Relaxed structures from a DFT study of Zn on Al's site near the interface of amorphous Al2O3 on amorphous InGaZn4O7

They can include metastable forms and reference structures, such as a clean host or a free molecule. Learned potentials proposed many of the starting structures, and made any amorphous part.

A periodic cell (Al51Ga11In11O155Zn45, charge -1), relaxed in HSE06:
273
Lattice="11 0 0 0 11 0 0 0 25.5228" pbc="T T T"
Al 3.616 1.345 0.024
Zn 3.565 4.395 0.033
Zn 0.552 1.339 0.176
O 5.515 3.889 0.164
O 8.557 7.759 0.157
Al 10.681 4.589 0.323
Zn 2.232 6.981 0.36
Zn 10.511 7.911 0.427
Zn 5.083 8.633 0.356
Ga 6.642 0.495 0.495
O 7.001 9.727 0.555
In 7.568 5.825 0.658
O 3.197 8.843 0.757
Zn 8.62 2.28 1.422
O 2.989 5.616 1.415
O 6.001 7.203 1.405
O 3.961 1.849 1.684
O 10.435 1.546 1.818
O 6.868 1.352 2.101
O 7.772 3.967 2.051
O 10.863 4.477 2.107
O 0.867 7.603 2.09
In 7.747 8.452 2.091
In 5.719 3.187 2.255
Zn 4.456 6.522 2.369
O 8.626 6.575 2.529
Zn 1.356 5.703 2.561
Zn 2.368 8.912 2.601
Zn 10.753 10.885 2.799
O 9.54 9.362 2.912
Ga 3.059 0.956 3.048
O 1.695 10.691 2.977
Zn 0.333 2.783 3.14
O 4.857 4.865 3.286
Zn 10.491 7.71 3.541
In 8.938 4.818 3.62
O 3.796 7.922 3.601
O 6.956 9.592 3.604
O 2.178 2.45 3.776
O 4.399 0.019 3.86
Zn 6.299 0.651 3.865
O 5.566 2.548 4.346
O 1.962 5.468 4.427
Zn 5.303 8.93 4.426
In 3.426 3.854 4.633
Ga 8.633 10.014 4.557
O 10.204 3.378 4.67
O 10.268 0.155 4.765
Zn 5.755 5.689 4.807
O 0.9 8.372 4.868
O 9.966 6.279 4.98
Zn 2.594 7.334 5.051
O 7.682 0.426 5.345
O 7.582 5.009 5.265
Zn 0.935 10.295 5.338
O 6.325 7.348 5.521
In 0.386 4.818 5.706
O 8.916 8.596 5.692
Zn 4.253 0.413 5.763
Zn 9.422 1.551 5.922
Ga 8.098 6.854 5.873
O 4.643 4.627 6.066
O 2.404 0.202 6.23
In 6.447 3.201 6.18
O 5.171 9.737 6.184
O 1.821 3.582 6.63
In 10.696 7.904 6.591
O 3.241 7.773 6.809
Zn 6.675 10.808 6.933
O 5.381 1.448 7.013
Zn 1.536 1.661 7.042
O 8.191 2.456 7.146
Zn 5.314 8.135 7.214
O 0.558 6.146 7.383
O 0.644 9.524 7.408
Zn 2.692 9.569 7.537
O 10.705 1.48 7.571
O 8.745 6.925 7.68
Zn 4.689 5.111 7.946
O 6.256 4.047 8.175
Zn 2.344 6.769 8.166
Zn 9.708 2.867 8.548
Ga 1.96 3.85 8.491
O 5.59 6.761 8.51
O 6.839 9.657 8.473
Zn 4.25 1.205 8.584
Zn 0.02 10.863 8.664
Zn 7.014 2.391 8.819
Zn 7.292 5.646 8.84
O 2.561 2.146 8.873
Zn 10.212 5.725 8.912
O 3.839 10.33 8.912
O 3.104 5.149 9.048
In 8.413 8.514 9.178
O 0.355 4.005 9.335
O 8.763 4.488 9.345
O 2.222 7.928 9.645
O 9.513 10.183 9.737
O 5.7 1.425 9.934
O 8.576 2.075 10.093
O 10.343 7.222 10.138
Zn 5.748 10.254 10.086
O 1.178 0.011 10.252
O 7.526 7.103 10.403
Zn 5.537 7.284 10.379
In 2.858 9.646 10.701
Ga 8.569 0.416 10.87
Ga 1.024 7.335 10.883
In 2.148 1.727 10.979
Ga 8.417 3.716 11.126
Zn 3.467 5.126 11.206
O 4.769 8.861 11.182
O 6.597 3.928 11.35
Zn 0.378 4.41 11.319
Ga 5.404 2.501 11.392
O 3.7 3.203 11.424
Zn 10.796 10.036 11.443
O 7.18 10.432 11.416
O 1.67 5.801 11.714
O 3.49 0.348 11.815
O 9.597 4.986 11.843
Zn 8.95 6.979 11.751
O 4.943 6.163 11.922
O 1.185 8.805 11.973
O 0.718 2.698 12.139
O 9.799 0.477 12.216
O 9.437 8.672 12.635
Zn 6.451 5.32 12.796
O 8.445 2.659 12.877
Zn 4.779 7.909 12.954
O 5.631 1.68 13.132
Zn 7.789 9.609 13.06
Ga 10.191 2.051 13.157
Al 4.135 0.571 13.413
O 7.987 6.273 13.614
Zn 0.082 8.553 13.682
Zn 9.714 5.382 13.82
O 3.088 7.729 13.801
Zn 2.107 6.119 13.893
Ga 7.128 2.452 14.132
O 6.36 8.375 14.096
Zn 1.589 2.717 14.158
Zn 4.334 3.24 14.157
O 3.188 1.653 14.305
O 2.747 4.352 14.281
O 0.163 6.715 14.334
O 0.208 1.307 14.44
O 10.468 3.751 14.402
O 6.205 4.092 14.356
O 4.269 10.069 14.351
O 7.232 10.67 14.632
O 1.247 9.69 14.806
Al 2.879 9.01 14.935
Al 7.539 7.34 14.985
Al 5.799 9.802 15.26
Al 0.385 0.041 15.557
O 7.807 1.911 15.788
O 8.919 7.923 15.901
Al 8.142 0.204 16.004
O 4.345 5.685 16.031
O 9.738 10.472 15.984
Al 10.74 3.799 16.112
Al 5.887 4.78 16.078
Al 0.292 6.694 16.119
O 4.639 3.241 16.189
Al 2.937 4.464 16.156
O 1.886 6.026 16.248
O 6.798 6.381 16.237
O 1.465 3.288 16.293
O 5.348 0.193 16.577
O 10.106 5.455 16.605
O 3.167 8.506 16.582
O 6.281 8.903 16.707
O 7.395 4.177 17
Al 9.732 8.995 16.97
O 0.936 0.562 17.063
Al 4.854 1.793 17.146
O 0.326 8.217 17.075
O 9.844 2.903 17.262
Al 3.448 6.463 17.411
Al 1.622 2.029 17.546
Al 7.967 2.567 17.54
Al 8.545 5.397 17.541
O 7.736 10.991 17.739
Al 6.392 7.46 17.785
Al 1.929 8.684 17.819
O 3.289 1.552 17.965
O 3.131 4.672 17.98
Al 6.069 10.24 17.975
O 6.185 2.341 18.244
O 4.99 6.585 18.444
O 7.75 6.602 18.579
O 2.427 7.241 18.649
O 9.504 9.452 18.683
O 2.192 10.051 18.864
O 1.089 2.939 18.96
O 8.797 1.9 19.091
Al 10.194 3.09 19.108
O 9.158 4.59 19.106
O 6.002 8.831 19.096
Al 8.937 0.142 19.239
O 5.073 0.13 19.327
Al 3.313 0.35 19.26
Al 2.517 4.177 19.517
Al 5.735 3.104 19.742
O 3.944 3.09 20.146
O 6.436 4.699 20.069
O 1.137 5.305 20.073
Al 8.163 5.64 20.147
Al 5.176 5.94 20.068
Al 10.005 8.515 20.07
O 0.726 8.416 20.194
O 10.676 0.263 20.285
Al 2.022 6.974 20.339
Al 1.175 10.153 20.44
O 9.32 7.011 20.463
Al 5.046 8.643 20.569
O 7.76 10.819 20.565
O 3.569 5.571 20.652
Al 6.102 0.339 20.839
O 2.45 0.421 20.811
O 10.512 3.046 20.956
O 3.322 8.334 20.99
O 5.916 2.059 21.162
O 5.848 7.154 21.194
Al 0.557 4.377 21.421
Al 10.741 1.443 21.672
O 9.515 9.195 21.652
O 5.306 9.99 21.659
Al 4.279 2.615 21.867
O 2.166 3.776 22.045
O 8.364 5.558 22.02
O 1.836 6.64 22.142
Al 9.024 7.304 22.185
Al 8.408 10.498 22.231
O 0.945 10.085 22.383
O 9.235 1.137 22.535
Al 3.275 5.331 22.506
Al 2.344 0.323 22.597
Al 2.985 8.061 22.749
O 3.959 1.144 22.794
O 4.707 4.07 22.833
O 1.064 1.628 22.933
O 6.843 0.317 23.014
O 10.774 4.83 22.961
O 7.629 7.935 23.004
Al 5.973 7.212 23.076
O 4.211 6.815 23.171
Al 8.947 4.595 23.335
O 10.432 7.496 23.268
O 7.552 3.384 23.4
Al 10.612 9.309 23.37
Al 5.071 10.561 23.38
O 3.263 9.837 23.479
Al 7.895 1.664 23.55
Al 0.815 6.361 23.649
Al 1.639 3.273 23.766
O 8.965 9.948 23.895
Al 6.04 4.219 24.004
O 2.271 5.093 24.088
O 5.751 8.861 24.078
O 6.538 5.877 24.21
O 1.933 7.868 24.211
Al 7.696 8.89 24.541
O 3.004 2.741 24.766
Al 2.115 9.569 24.986
O 5.045 0.404 25.081
O 0.382 3.168 25.087
O 9.069 4.748 25.115
O 0.295 9.533 25.083
O 8.011 1.478 25.271
O 0.338 6.157 25.417
O 2.169 0.324 25.452

A periodic cell (Al51Ga11In11O155Zn45, charge -1), relaxed in HSE06:
273
Lattice="11 0 0 0 11 0 0 0 25.5228" pbc="T T T"
Al 3.618 1.337 0.025
Zn 3.559 4.379 0.041
Zn 0.552 1.324 0.189
O 5.505 3.866 0.166
O 8.568 7.762 0.165
Al 10.686 4.576 0.324
Zn 2.238 6.973 0.358
Zn 10.52 7.905 0.442
Zn 5.087 8.631 0.362
Ga 6.643 0.494 0.497
O 7.008 9.727 0.556
In 7.577 5.825 0.666
O 3.199 8.836 0.757
Zn 8.62 2.276 1.426
O 2.99 5.609 1.416
O 6.003 7.203 1.41
O 3.959 1.843 1.684
O 10.434 1.54 1.823
O 6.868 1.348 2.103
O 7.771 3.963 2.053
O 10.866 4.468 2.106
O 0.866 7.6 2.093
In 7.749 8.451 2.096
In 5.718 3.183 2.259
Zn 4.457 6.519 2.371
O 8.621 6.569 2.53
Zn 1.354 5.699 2.561
Zn 2.37 8.91 2.601
Zn 10.755 10.88 2.808
O 9.541 9.358 2.918
O 1.697 10.69 2.966
Ga 3.058 0.953 3.051
Zn 0.332 2.779 3.145
O 4.855 4.861 3.287
In 8.935 4.814 3.624
Zn 10.495 7.711 3.551
O 3.796 7.92 3.601
O 6.956 9.593 3.606
O 2.177 2.447 3.778
O 4.398 0.017 3.864
Zn 6.298 0.65 3.871
O 5.569 2.546 4.348
O 1.96 5.47 4.427
Zn 5.303 8.926 4.43
In 3.421 3.854 4.636
Ga 8.632 10.015 4.562
O 10.201 3.375 4.673
O 10.267 0.155 4.77
Zn 5.754 5.686 4.808
O 0.9 8.374 4.876
O 9.965 6.277 4.977
Zn 2.594 7.336 5.054
O 7.58 5.007 5.269
O 7.683 0.426 5.351
Zn 0.927 10.295 5.358
O 6.323 7.346 5.522
In 0.384 4.819 5.705
O 8.915 8.593 5.691
Zn 4.252 0.409 5.767
Zn 9.42 1.554 5.926
Ga 8.095 6.852 5.877
O 4.641 4.625 6.066
O 2.403 0.202 6.237
In 6.444 3.199 6.185
O 5.177 9.738 6.184
O 1.823 3.584 6.626
In 10.691 7.906 6.599
O 3.244 7.778 6.809
Zn 6.677 10.808 6.943
O 5.379 1.447 7.015
Zn 1.537 1.664 7.047
O 8.188 2.456 7.155
Zn 5.324 8.143 7.223
O 0.558 6.149 7.379
O 0.636 9.531 7.41
Zn 2.688 9.567 7.546
O 10.704 1.489 7.571
O 8.742 6.924 7.682
Zn 4.686 5.116 7.943
O 6.252 4.053 8.177
Zn 2.343 6.771 8.162
Ga 1.952 3.853 8.488
O 5.584 6.762 8.514
O 6.839 9.639 8.473
Zn 4.247 1.215 8.586
Zn 9.701 2.871 8.555
Zn 0.013 10.874 8.664
Zn 7.01 2.405 8.83
Zn 7.286 5.652 8.847
O 2.558 2.154 8.877
Zn 10.199 5.73 8.902
O 3.844 10.335 8.913
O 3.099 5.152 9.045
In 8.423 8.512 9.205
O 0.342 4.018 9.319
O 8.754 4.493 9.354
O 2.201 7.949 9.624
O 9.504 10.205 9.736
O 5.697 1.428 9.933
O 8.564 2.088 10.109
O 10.318 7.24 10.118
Zn 5.733 10.247 10.077
O 1.179 0.029 10.248
O 7.519 7.099 10.416
Zn 5.535 7.289 10.381
In 2.851 9.655 10.697
Ga 8.547 0.422 10.873
Ga 0.997 7.362 10.859
In 2.153 1.736 10.994
Ga 8.418 3.727 11.138
Zn 3.463 5.122 11.179
O 4.751 8.854 11.188
Zn 0.357 4.413 11.308
Ga 5.404 2.487 11.405
O 3.705 3.204 11.428
O 6.596 3.916 11.367
Zn 10.792 10.097 11.443
O 7.156 10.434 11.409
O 1.653 5.814 11.672
O 3.502 0.346 11.814
Zn 8.94 6.976 11.781
O 9.589 5.004 11.854
O 4.931 6.155 11.91
O 1.167 8.831 11.951
O 0.7 2.703 12.107
O 9.761 0.508 12.227
O 9.403 8.7 12.605
Zn 6.433 5.317 12.793
O 8.473 2.734 12.939
Zn 4.742 7.885 12.953
O 5.656 1.659 13.135
Zn 7.757 9.613 13.06
Ga 10.208 2.074 13.188
Al 4.143 0.553 13.417
O 7.965 6.254 13.631
Zn 0.048 8.614 13.645
Zn 1.996 6.074 13.768
O 3.044 7.669 13.786
Zn 9.666 5.301 13.86
Ga 7.119 2.472 14.144
O 6.325 8.369 14.091
Zn 1.583 2.705 14.191
Zn 4.305 3.259 14.152
O 0.12 6.779 14.25
O 3.212 1.665 14.279
O 2.736 4.379 14.276
O 0.257 1.232 14.373
O 10.621 3.774 14.433
O 6.156 4.099 14.364
O 4.223 10.041 14.372
O 7.198 10.666 14.638
O 1.235 9.661 14.822
Al 2.845 8.94 14.926
Al 7.493 7.327 14.986
Al 5.768 9.795 15.261
Al 0.384 0.03 15.558
O 7.848 1.919 15.789
O 8.836 8.013 15.879
Al 8.119 0.199 16.001
O 4.204 5.719 16.047
Al 0.063 6.735 16.026
O 9.726 10.5 15.971
Al 5.798 4.791 16.083
O 4.623 3.27 16.225
Al 10.998 4.077 16.153
Al 2.859 4.431 16.172
O 1.298 5.519 16.247
O 6.701 6.396 16.241
O 1.59 3.093 16.264
O 9.803 5.578 16.428
O 5.351 0.208 16.573
O 3.064 8.323 16.558
O 6.162 8.886 16.719
O 7.309 4.184 16.997
O 0.264 8.193 17.049
Al 9.689 9.034 16.966
O 0.911 0.468 17.104
Al 4.867 1.804 17.162
O 9.967 3.12 17.222
Al 8.046 2.638 17.478
Al 8.46 5.391 17.533
Al 3.534 6.457 17.526
Al 1.628 1.933 17.556
O 7.735 10.901 17.724
Al 6.386 7.474 17.807
Al 1.86 8.627 17.815
O 3.305 1.5 17.977
O 3.095 4.713 17.986
Al 6.057 10.233 17.976
O 6.22 2.314 18.251
O 5.016 6.575 18.51
O 7.727 6.606 18.591
O 2.38 7.187 18.642
O 9.52 9.441 18.69
O 8.901 1.868 18.93
O 2.216 9.985 18.854
O 1.132 2.91 18.951
Al 10.242 3.126 19.049
O 9.115 4.577 19.095
O 6.021 8.823 19.116
Al 8.951 0.127 19.203
O 5.085 0.106 19.336
Al 3.328 0.291 19.256
Al 2.506 4.144 19.513
Al 5.754 3.089 19.734
O 3.959 3.098 20.135
O 6.444 4.683 20.093
O 1.129 5.276 20.077
Al 5.188 5.916 20.134
Al 10.003 8.497 20.072
Al 8.159 5.632 20.154
O 0.724 8.391 20.183
O 10.688 0.241 20.286
Al 2.015 6.942 20.348
Al 1.18 10.125 20.436
O 9.321 6.994 20.467
Al 5.06 8.63 20.582
O 7.784 10.857 20.552
O 3.564 5.567 20.666
Al 6.115 0.332 20.842
O 2.458 0.383 20.798
O 10.511 3.038 20.916
O 3.331 8.313 20.985
O 5.921 2.051 21.161
O 5.861 7.146 21.224
Al 0.551 4.355 21.427
Al 10.744 1.441 21.647
O 9.506 9.181 21.647
O 5.323 9.979 21.663
Al 4.286 2.61 21.857
O 2.166 3.762 22.045
O 8.362 5.55 22.029
O 1.831 6.628 22.147
Al 9.021 7.295 22.191
Al 8.425 10.507 22.221
O 0.957 10.052 22.38
O 9.245 1.146 22.53
Al 3.271 5.319 22.518
Al 2.348 0.307 22.585
Al 2.984 8.052 22.748
O 3.961 1.135 22.778
O 4.709 4.064 22.832
O 1.067 1.613 22.911
O 6.854 0.313 23.006
O 10.77 4.809 22.963
O 7.635 7.917 23.028
Al 5.974 7.206 23.103
O 4.209 6.806 23.181
Al 8.942 4.587 23.343
O 10.434 7.485 23.267
O 7.549 3.376 23.405
Al 10.619 9.296 23.374
Al 5.077 10.555 23.38
O 3.27 9.828 23.476
Al 7.903 1.658 23.552
Al 0.813 6.35 23.654
Al 1.639 3.253 23.763
O 8.975 9.949 23.887
Al 6.037 4.206 24.013
O 2.266 5.079 24.09
O 5.754 8.859 24.084
O 6.534 5.865 24.228
O 1.934 7.86 24.212
Al 7.709 8.893 24.546
O 3.006 2.728 24.76
Al 2.118 9.562 24.985
O 5.049 0.403 25.075
O 0.384 3.151 25.086
O 9.072 4.741 25.12
O 0.298 9.525 25.084
O 8.017 1.471 25.273
O 2.171 0.316 25.447
O 0.34 6.147 25.42

A periodic cell (Al51Ga11In11O155Zn45, net moment 1 μB), relaxed in HSE06:
273
Lattice="11 0 0 0 11 0 0 0 25.5228" pbc="T T T"
Al 3.612 1.36 0.03
Zn 3.564 4.408 0.033
Zn 0.547 1.352 0.184
O 5.514 3.903 0.156
O 8.552 7.768 0.156
Al 10.677 4.598 0.329
Zn 2.219 7.005 0.381
Zn 10.505 7.922 0.421
Zn 5.082 8.645 0.366
Ga 6.634 0.503 0.495
O 6.99 9.735 0.561
In 7.561 5.829 0.659
O 3.196 8.862 0.764
Zn 8.617 2.286 1.415
O 2.99 5.626 1.411
O 6.005 7.209 1.405
O 3.963 1.861 1.688
O 10.431 1.552 1.821
O 7.771 3.974 2.049
O 6.869 1.36 2.099
O 10.863 4.483 2.112
O 0.877 7.609 2.082
In 7.748 8.456 2.095
In 5.721 3.194 2.252
Zn 4.46 6.525 2.365
O 8.637 6.582 2.528
Zn 1.362 5.702 2.562
Zn 2.374 8.919 2.612
Zn 10.747 10.892 2.799
O 9.545 9.361 2.92
O 1.695 10.695 3.011
Ga 3.066 0.961 3.052
Zn 0.338 2.787 3.143
O 4.866 4.87 3.283
Zn 10.498 7.707 3.527
In 8.945 4.82 3.614
O 3.807 7.925 3.599
O 6.966 9.593 3.614
O 2.182 2.452 3.781
O 4.41 0.018 3.852
Zn 6.312 0.65 3.858
O 5.559 2.547 4.35
O 1.97 5.467 4.427
Zn 5.306 8.938 4.427
In 3.442 3.854 4.626
Ga 8.646 10.011 4.568
O 10.211 3.384 4.674
O 10.281 0.152 4.772
Zn 5.769 5.699 4.8
O 0.922 8.376 4.85
O 9.971 6.292 4.983
Zn 2.611 7.325 5.046
O 7.691 0.429 5.345
O 7.591 5.007 5.262
Zn 0.982 10.307 5.286
O 6.345 7.352 5.525
In 0.394 4.821 5.703
O 8.926 8.608 5.728
Zn 4.278 0.436 5.75
Zn 9.431 1.546 5.92
Ga 8.118 6.852 5.874
O 4.654 4.635 6.06
O 2.428 0.212 6.225
In 6.46 3.209 6.172
O 5.164 9.74 6.189
O 1.829 3.578 6.631
In 10.729 7.921 6.571
O 3.262 7.762 6.803
Zn 6.683 10.802 6.925
O 5.401 1.452 7.022
Zn 1.534 1.659 7.023
O 8.203 2.459 7.142
Zn 5.333 8.127 7.204
O 0.569 6.154 7.377
O 0.691 9.513 7.414
Zn 2.735 9.574 7.509
O 10.716 1.47 7.578
O 8.741 6.899 7.69
Zn 4.703 5.119 7.932
O 6.261 4.043 8.177
Zn 2.354 6.769 8.155
Zn 9.71 2.86 8.537
Ga 1.971 3.839 8.485
O 5.601 6.762 8.517
O 6.849 9.657 8.469
Zn 4.256 1.201 8.576
Zn 0.046 10.847 8.655
Zn 7.012 2.376 8.802
Zn 7.303 5.638 8.828
O 2.575 2.144 8.896
Zn 10.212 5.722 8.886
O 3.859 10.325 8.92
O 3.119 5.138 9.048
In 8.416 8.501 9.158
O 0.363 4.005 9.322
O 8.772 4.478 9.349
O 2.265 7.901 9.659
O 9.536 10.156 9.732
O 5.704 1.417 9.938
O 8.579 2.06 10.086
O 10.357 7.204 10.137
Zn 5.754 10.245 10.076
O 1.194 10.994 10.26
O 7.542 7.1 10.411
Zn 5.556 7.288 10.381
In 2.877 9.636 10.697
Ga 8.578 0.394 10.84
Ga 1.036 7.321 10.859
In 2.166 1.712 10.988
Ga 8.426 3.702 11.112
Zn 3.509 5.114 11.129
O 4.785 8.856 11.204
Zn 0.386 4.377 11.286
Ga 5.419 2.483 11.396
O 6.609 3.912 11.367
Zn 10.816 10.025 11.431
O 7.192 10.411 11.403
O 3.718 3.198 11.486
O 1.689 5.776 11.691
Zn 8.976 6.965 11.737
O 3.486 0.327 11.848
O 9.618 4.967 11.834
O 4.953 6.153 11.922
O 1.196 8.776 11.975
O 0.725 2.677 12.144
O 9.786 0.442 12.211
O 9.45 8.63 12.679
Zn 6.465 5.313 12.792
O 8.459 2.66 12.884
Zn 4.807 7.897 12.961
Zn 7.818 9.617 13.046
O 5.637 1.664 13.14
Ga 10.194 2.01 13.145
Al 4.143 0.553 13.439
O 8.019 6.224 13.635
Zn 2.097 6.083 13.703
Zn 0.12 8.53 13.668
Zn 9.726 5.3 13.791
O 3.113 7.675 13.824
Ga 7.122 2.455 14.119
Zn 4.309 3.262 14.091
O 6.411 8.355 14.118
Zn 1.576 2.684 14.174
O 3.209 1.658 14.328
O 2.708 4.367 14.305
O 0.225 6.67 14.341
O 0.214 1.245 14.419
O 10.492 3.703 14.417
O 6.165 4.087 14.363
O 4.283 10.036 14.38
O 7.242 10.681 14.617
O 1.268 9.643 14.842
Al 2.899 8.959 14.947
Al 7.604 7.308 14.989
Al 5.842 9.784 15.262
Al 0.376 10.998 15.559
O 7.795 1.928 15.776
O 9.106 7.768 15.91
Al 8.142 0.227 15.991
O 4.292 5.702 16.028
O 9.708 10.424 15.957
Al 10.731 3.759 16.131
Al 2.957 4.413 16.143
Al 5.864 4.798 16.077
Al 0.013 6.772 16.101
O 4.573 3.27 16.217
O 6.781 6.399 16.23
O 1.463 3.252 16.3
O 1.73 5.973 16.349
O 5.344 0.176 16.586
O 10.057 5.387 16.619
O 3.162 8.398 16.597
O 6.436 8.932 16.714
O 7.357 4.17 17.013
Al 9.719 9.005 17.004
O 0.883 0.536 17.076
Al 4.826 1.787 17.135
O 0.314 8.232 17.114
O 9.826 2.862 17.282
Al 3.488 6.545 17.409
Al 1.589 1.996 17.563
Al 7.934 2.54 17.553
Al 8.52 5.359 17.575
O 7.75 0.07 17.739
Al 6.406 7.471 17.796
Al 1.91 8.675 17.847
O 2.974 4.772 17.938
O 3.267 1.54 17.957
Al 6.097 10.273 17.995
O 6.151 2.343 18.23
O 5.011 6.549 18.427
O 7.759 6.61 18.577
O 2.438 7.244 18.665
O 9.453 9.463 18.693
O 2.211 10.056 18.853
O 1.077 2.949 18.959
O 8.752 1.935 19.142
Al 10.171 3.09 19.131
O 9.15 4.595 19.126
O 5.941 8.83 19.066
O 5.087 0.149 19.344
Al 8.932 0.176 19.265
Al 3.328 0.351 19.268
Al 2.47 4.196 19.53
Al 5.734 3.118 19.734
O 3.932 3.136 20.097
O 6.435 4.713 20.07
O 1.11 5.322 20.084
Al 5.174 5.951 20.082
Al 9.99 8.533 20.078
Al 8.161 5.652 20.168
O 0.715 8.437 20.16
O 10.663 0.28 20.267
Al 2.014 6.986 20.352
Al 1.17 10.168 20.433
O 9.31 7.028 20.471
O 3.552 5.594 20.637
Al 5.022 8.664 20.573
O 7.74 10.816 20.565
O 2.436 0.441 20.799
Al 6.096 0.366 20.888
O 10.511 3.051 20.965
O 3.3 8.354 20.994
O 5.884 2.091 21.158
O 5.839 7.178 21.186
Al 0.545 4.387 21.436
Al 10.735 1.447 21.68
O 9.515 9.213 21.656
O 5.284 10 21.665
Al 4.238 2.65 21.847
O 2.173 3.778 22.029
O 8.363 5.571 22.029
O 1.826 6.655 22.146
Al 9.019 7.316 22.197
Al 8.394 10.501 22.234
O 0.931 10.105 22.366
O 9.224 1.141 22.528
Al 3.27 5.351 22.509
Al 2.336 0.34 22.59
O 3.945 1.167 22.772
O 4.698 4.097 22.815
Al 2.973 8.08 22.758
O 1.059 1.642 22.934
O 6.823 0.343 22.98
O 10.769 4.84 22.97
O 7.62 7.957 22.999
Al 5.965 7.231 23.079
O 4.204 6.834 23.161
Al 8.94 4.604 23.345
O 10.43 7.513 23.273
O 7.545 3.397 23.393
Al 10.604 9.329 23.372
Al 5.053 10.573 23.386
Al 7.886 1.677 23.543
O 3.246 9.859 23.481
Al 0.812 6.374 23.659
Al 1.638 3.283 23.77
O 8.949 9.963 23.897
Al 6.031 4.233 23.994
O 2.264 5.099 24.078
O 5.741 8.878 24.081
O 6.533 5.892 24.201
O 1.93 7.881 24.221
Al 7.687 8.9 24.548
O 3.008 2.753 24.761
Al 2.11 9.587 24.998
O 5.039 0.422 25.072
O 0.383 3.179 25.091
O 9.065 4.754 25.121
O 0.289 9.552 25.079
O 8 1.483 25.263
O 0.333 6.166 25.42
O 2.165 0.339 25.472
